Relaxed structures: Fm-3m Au(100) on Cmcm ZrSi2(010)

8 cells of Au(100) on 5 of ZrSi2(010), with [010] along [10-2]; the film is strained by +0.1% and −0.4% in the plane and +0.2% along its normal. The learned potential PET-MAD placed the film on the substrate, for up to three pairs of terminations. DFT then relaxed up to 6 Å on each side of the interface, with the rest of the substrate held and the rest of the film rigid, and the same atoms of each slab alone.

The interface (Au48Si40Zr20), relaxed in r2SCAN+rVV10:
108
Lattice="-7.3272 3.682 0 -3.6636 -7.3641 0 0 0 38.4" pbc="T T F"
Si -4.582 -5.525 6.52
Si -8.246 -1.843 6.52
Si -4.582 -1.843 6.52
Si -0.919 -1.843 6.52
Si -4.582 1.839 6.52
Zr -10.078 -3.683 7.108
Zr -6.414 -3.683 7.108
Zr -2.751 -3.683 7.108
Zr -6.414 -0.001 7.108
Zr -2.751 -0.001 7.108
Si -6.412 -5.522 9.223
Si -2.748 -5.522 9.223
Si -8.245 -3.681 9.226
Si -4.581 -3.681 9.226
Si -6.412 -1.84 9.223
Si -2.748 -1.84 9.223
Si -8.245 0.001 9.226
Si -4.581 0.001 9.226
Si -0.918 0.001 9.226
Si -6.412 1.842 9.223
Zr -4.58 -5.523 11.373
Zr -8.243 -1.841 11.373
Zr -4.58 -1.841 11.373
Zr -0.916 -1.841 11.373
Zr -4.58 1.841 11.373
Si -10.075 -3.682 12.168
Si -6.411 -3.682 12.168
Si -2.748 -3.682 12.168
Si -6.411 0 12.168
Si -2.748 0 12.168
Si -8.243 -3.682 13.709
Si -4.58 -3.682 13.709
Si -8.243 0 13.709
Si -4.58 0 13.709
Si -0.916 0 13.709
Zr -6.411 -5.523 14.504
Zr -2.748 -5.523 14.504
Zr -6.411 -1.841 14.504
Zr -2.748 -1.841 14.504
Zr -6.411 1.841 14.504
Si -4.579 -5.523 16.661
Si -10.06 -3.676 16.669
Si -6.426 -3.688 16.67
Si -2.748 -3.682 16.653
Si -8.238 -1.853 16.674
Si -4.579 -1.841 16.658
Si -0.915 -1.84 16.657
Si -6.411 0 16.656
Si -2.748 0 16.653
Si -4.584 1.853 16.674
Zr -4.591 -3.645 18.747
Zr -0.903 -0.035 18.745
Zr -8.278 -0.011 18.75
Zr -4.543 0.012 18.751
Zr -8.243 -3.683 18.863
Si -6.37 -1.772 19.642
Si -6.335 -5.565 19.665
Si -2.822 -5.481 19.664
Si -6.452 1.771 19.653
Si -2.744 -1.842 19.87
Au -6.176 -3.852 21.372
Au -10.304 -3.521 21.364
Au -8.072 -1.615 21.364
Au -4.744 1.603 21.37
Au -3.242 -3.821 21.488
Au -4.728 -1.344 21.484
Au -2.247 0.133 21.487
Au -8.09 1.332 21.495
Au -4.563 -5.53 23.295
Au -6.395 -0.001 23.313
Au -8.23 -3.677 23.44
Au -2.736 -1.836 23.622
Au -5.495 -2.75 23.789
Au -9.162 -0.934 23.787
Au -3.629 0.948 23.79
Au -7.291 2.744 23.789
Au -6.385 -4.592 25.715
Au -3.645 -3.693 25.733
Au -10.062 -2.764 25.709
Au -7.316 -1.834 25.712
Au -4.58 -0.912 25.725
Au -1.81 0.02 25.729
Au -8.205 0.919 25.728
Au -5.467 1.843 25.717
Au -4.559 -5.519 27.77
Au -8.223 -3.678 27.77
Au -5.475 -2.758 27.77
Au -2.728 -1.837 27.77
Au -9.139 -0.917 27.77
Au -6.391 0.004 27.77
Au -3.644 0.924 27.77
Au -7.307 2.765 27.77
Au -6.397 -4.608 29.843
Au -3.65 -3.687 29.843
Au -10.061 -2.767 29.843
Au -7.313 -1.846 29.843
Au -4.565 -0.926 29.843
Au -1.818 -0.005 29.843
Au -8.229 0.915 29.843
Au -5.481 1.836 29.843
Au -4.565 -5.527 31.885
Au -8.228 -3.686 31.885
Au -5.481 -2.766 31.885
Au -2.733 -1.845 31.885
Au -9.144 -0.924 31.885
Au -6.396 -0.004 31.885
Au -3.649 0.917 31.885
Au -7.312 2.757 31.885

The strained slab of Fm-3m Au(100) alone (Au48), relaxed in r2SCAN+rVV10:
48
Lattice="-7.3272 3.682 0 -3.6636 -7.3641 0 0 0 24" pbc="T T F"
Au -6.369 -4.596 6.904
Au -3.621 -3.675 6.904
Au -10.032 -2.755 6.904
Au -7.284 -1.835 6.904
Au -4.536 -0.912 6.904
Au -1.789 0.008 6.904
Au -8.2 0.927 6.904
Au -5.452 1.848 6.904
Au -4.539 -5.518 8.941
Au -8.202 -3.676 8.942
Au -5.454 -2.756 8.941
Au -2.707 -1.835 8.94
Au -9.118 -0.915 8.94
Au -6.371 0.005 8.941
Au -3.624 0.926 8.942
Au -7.287 2.767 8.94
Au -6.375 -4.599 10.991
Au -3.627 -3.679 10.99
Au -10.039 -2.758 10.99
Au -7.291 -1.837 10.99
Au -4.543 -0.918 10.99
Au -1.795 0.003 10.99
Au -8.208 0.924 10.989
Au -5.46 1.844 10.991
Au -4.547 -5.523 13.035
Au -8.21 -3.682 13.035
Au -5.463 -2.762 13.035
Au -2.715 -1.841 13.035
Au -9.126 -0.921 13.035
Au -6.379 0 13.035
Au -3.631 0.92 13.035
Au -7.295 2.761 13.035
Au -6.385 -4.612 15.107
Au -3.637 -3.692 15.107
Au -10.048 -2.771 15.107
Au -7.301 -1.85 15.107
Au -4.553 -0.93 15.107
Au -1.805 -0.01 15.107
Au -8.216 0.911 15.107
Au -5.469 1.832 15.107
Au -4.552 -5.531 17.15
Au -8.216 -3.69 17.15
Au -5.468 -2.77 17.15
Au -2.72 -1.849 17.15
Au -9.132 -0.929 17.15
Au -6.384 -0.008 17.15
Au -3.636 0.912 17.15
Au -7.3 2.753 17.15

The interface (Au48Si40Zr20), relaxed in r2SCAN+rVV10:
108
Lattice="-7.3272 3.682 0 -3.6636 -7.3641 0 0 0 38.4" pbc="T T F"
Si -6.416 -5.528 6.602
Si -2.752 -5.528 6.602
Si -8.241 -3.681 6.604
Si -4.578 -3.681 6.604
Si -6.416 -1.846 6.602
Si -2.752 -1.846 6.602
Si -8.241 0.001 6.604
Si -4.578 0.001 6.604
Si -0.914 0.001 6.604
Si -6.416 1.836 6.602
Zr -4.581 -5.526 8.777
Zr -8.245 -1.844 8.777
Zr -4.581 -1.844 8.777
Zr -0.917 -1.844 8.777
Zr -4.581 1.838 8.777
Si -10.076 -3.684 9.519
Si -6.413 -3.684 9.519
Si -2.749 -3.684 9.519
Si -6.413 -0.002 9.519
Si -2.749 -0.002 9.519
Si -8.243 -3.682 11.077
Si -4.58 -3.682 11.077
Si -8.243 0 11.077
Si -4.58 0 11.077
Si -0.916 0 11.077
Zr -6.411 -5.523 11.872
Zr -2.748 -5.523 11.872
Zr -6.411 -1.841 11.872
Zr -2.748 -1.841 11.872
Zr -6.411 1.841 11.872
Si -4.58 -5.523 14.01
Si -10.075 -3.682 14.009
Si -6.411 -3.682 14.009
Si -2.748 -3.682 14.009
Si -8.243 -1.841 14.01
Si -4.58 -1.841 14.01
Si -0.916 -1.841 14.01
Si -6.411 0 14.009
Si -2.748 0 14.009
Si -4.58 1.841 14.01
Zr -8.25 -3.689 16.149
Zr -4.585 -3.69 16.145
Zr -4.586 -0.011 16.147
Zr -0.92 -0.002 16.148
Zr -8.254 -0.01 16.154
Si -6.429 1.833 16.941
Si -6.408 -5.539 16.96
Si -10.074 -1.853 17
Si -6.445 -1.851 16.98
Si -2.751 -1.853 16.95
Si -4.592 -1.875 18.433
Si -4.601 1.822 18.429
Si -4.596 -5.535 18.505
Si -8.248 1.822 18.48
Si -8.26 -1.853 18.609
Zr -10.095 -3.703 19.202
Zr -6.439 -3.709 19.175
Zr -2.766 -3.686 19.205
Zr -6.412 -0.013 19.18
Zr -2.764 -0.035 19.189
Au -4.638 -1.897 20.889
Au -4.563 1.678 20.892
Au -4.847 -5.549 21.002
Au -8.211 1.829 20.975
Au -2.489 -4.456 21.826
Au -7.071 -0.596 21.817
Au -9.753 -3.663 21.929
Au -6.781 -3.395 21.921
Au -2.854 -0.147 22.097
Au -4.666 -4.002 23.642
Au -2.135 -2.415 23.553
Au -5.059 -1.179 23.575
Au -6.658 1.482 23.649
Au -4.363 -6.785 23.693
Au -7.542 -5.369 23.66
Au -8.414 -2.151 23.843
Au -2.972 -4.981 25.685
Au -9.354 -4.054 25.659
Au -6.57 -3.1 25.651
Au -7.554 -0.318 25.679
Au -5.786 -5.841 25.78
Au -3.821 -2.224 25.773
Au -1.106 -1.219 25.778
Au -4.829 0.514 25.76
Au -3.883 -6.8 27.764
Au -7.547 -4.959 27.764
Au -4.799 -4.039 27.764
Au -2.051 -3.118 27.764
Au -8.463 -2.198 27.764
Au -5.715 -1.277 27.764
Au -2.967 -0.357 27.764
Au -6.631 1.484 27.764
Au -5.721 -5.889 29.836
Au -2.973 -4.968 29.836
Au -9.385 -4.048 29.836
Au -6.637 -3.127 29.836
Au -3.889 -2.207 29.836
Au -1.141 -1.286 29.836
Au -7.553 -0.366 29.836
Au -4.805 0.555 29.836
Au -3.888 -6.808 31.878
Au -7.552 -4.967 31.878
Au -4.804 -4.046 31.878
Au -2.057 -3.126 31.878
Au -8.468 -2.205 31.878
Au -5.72 -1.285 31.878
Au -2.973 -0.364 31.878
Au -6.636 1.477 31.878

The interface (Au48Si40Zr20), relaxed in r2SCAN+rVV10:
108
Lattice="-7.3272 3.682 0 -3.6636 -7.3641 0 0 0 38.4" pbc="T T F"
Zr -8.247 -3.683 6.719
Zr -4.583 -3.683 6.719
Zr -8.247 -0.001 6.719
Zr -4.583 -0.001 6.719
Zr -0.92 -0.001 6.719
Si -6.413 -5.526 7.057
Si -2.75 -5.526 7.057
Si -6.413 -1.844 7.057
Si -2.75 -1.844 7.057
Si -6.413 1.838 7.057
Si -4.581 -5.524 8.744
Si -8.244 -1.842 8.744
Si -4.581 -1.842 8.744
Si -0.917 -1.842 8.744
Si -4.581 1.84 8.744
Zr -10.076 -3.684 9.651
Zr -6.413 -3.684 9.651
Zr -2.749 -3.684 9.651
Zr -6.413 -0.002 9.651
Zr -2.749 -0.002 9.651
Si -6.411 -5.523 11.763
Si -2.748 -5.523 11.763
Si -8.243 -3.682 11.765
Si -4.58 -3.682 11.765
Si -6.411 -1.841 11.763
Si -2.748 -1.841 11.763
Si -8.243 0 11.765
Si -4.58 0 11.765
Si -0.916 0 11.765
Si -6.411 1.841 11.763
Zr -4.58 -5.523 13.901
Zr -8.243 -1.841 13.901
Zr -4.58 -1.841 13.901
Zr -0.916 -1.841 13.901
Zr -4.58 1.841 13.901
Si -10.075 -3.682 14.696
Si -6.411 -3.682 14.696
Si -2.748 -3.682 14.696
Si -6.411 0 14.696
Si -2.748 0 14.696
Si -8.243 -3.683 16.235
Si -4.577 -3.674 16.223
Si -8.248 0.003 16.226
Si -4.575 -0.006 16.225
Si -0.918 -0.01 16.223
Zr -6.403 -5.517 17.047
Zr -2.757 -5.531 17.049
Zr -2.748 -1.842 17.043
Zr -6.42 -1.835 17.051
Zr -6.402 1.831 17.05
Si -4.579 -5.526 19.139
Si -6.413 -0.003 19.136
Si -10.157 -3.725 19.157
Si -2.767 -3.671 19.206
Si -6.336 -3.646 19.152
Si -8.292 -1.773 19.154
Si -4.57 -1.826 19.211
Si -2.721 -0.012 19.201
Si -8.254 1.817 19.206
Si -4.53 1.767 19.153
Au -8.247 -3.693 20.889
Au -2.753 -1.859 21.308
Au -5.486 -2.787 21.37
Au -9.159 -0.929 21.368
Au -3.674 0.892 21.361
Au -7.339 2.743 21.372
Au -4.584 -5.545 21.539
Au -6.413 -0.023 21.54
Au -7.38 -1.899 23.449
Au -6.451 -4.574 23.451
Au -3.628 -3.698 23.514
Au -10.045 -2.837 23.452
Au -4.575 -0.982 23.514
Au -1.879 -0.03 23.51
Au -8.256 0.937 23.513
Au -5.45 1.851 23.451
Au -4.584 -5.548 25.504
Au -8.248 -3.707 25.524
Au -5.511 -2.795 25.521
Au -9.154 -0.959 25.521
Au -6.416 -0.025 25.506
Au -3.677 0.909 25.521
Au -7.322 2.745 25.521
Au -2.753 -1.866 25.568
Au -6.417 -4.628 27.568
Au -3.669 -3.708 27.568
Au -10.08 -2.787 27.568
Au -7.333 -1.867 27.568
Au -4.585 -0.947 27.568
Au -1.837 -0.026 27.568
Au -8.248 0.894 27.568
Au -5.501 1.815 27.568
Au -4.591 -5.558 29.641
Au -8.255 -3.717 29.641
Au -5.507 -2.797 29.641
Au -2.759 -1.876 29.641
Au -9.17 -0.956 29.641
Au -6.423 -0.035 29.641
Au -3.675 0.885 29.641
Au -7.339 2.726 29.641
Au -6.422 -4.636 31.683
Au -3.674 -3.716 31.683
Au -10.086 -2.795 31.683
Au -7.338 -1.875 31.683
Au -4.59 -0.954 31.683
Au -1.842 -0.034 31.683
Au -8.254 0.887 31.683
Au -5.506 1.807 31.683
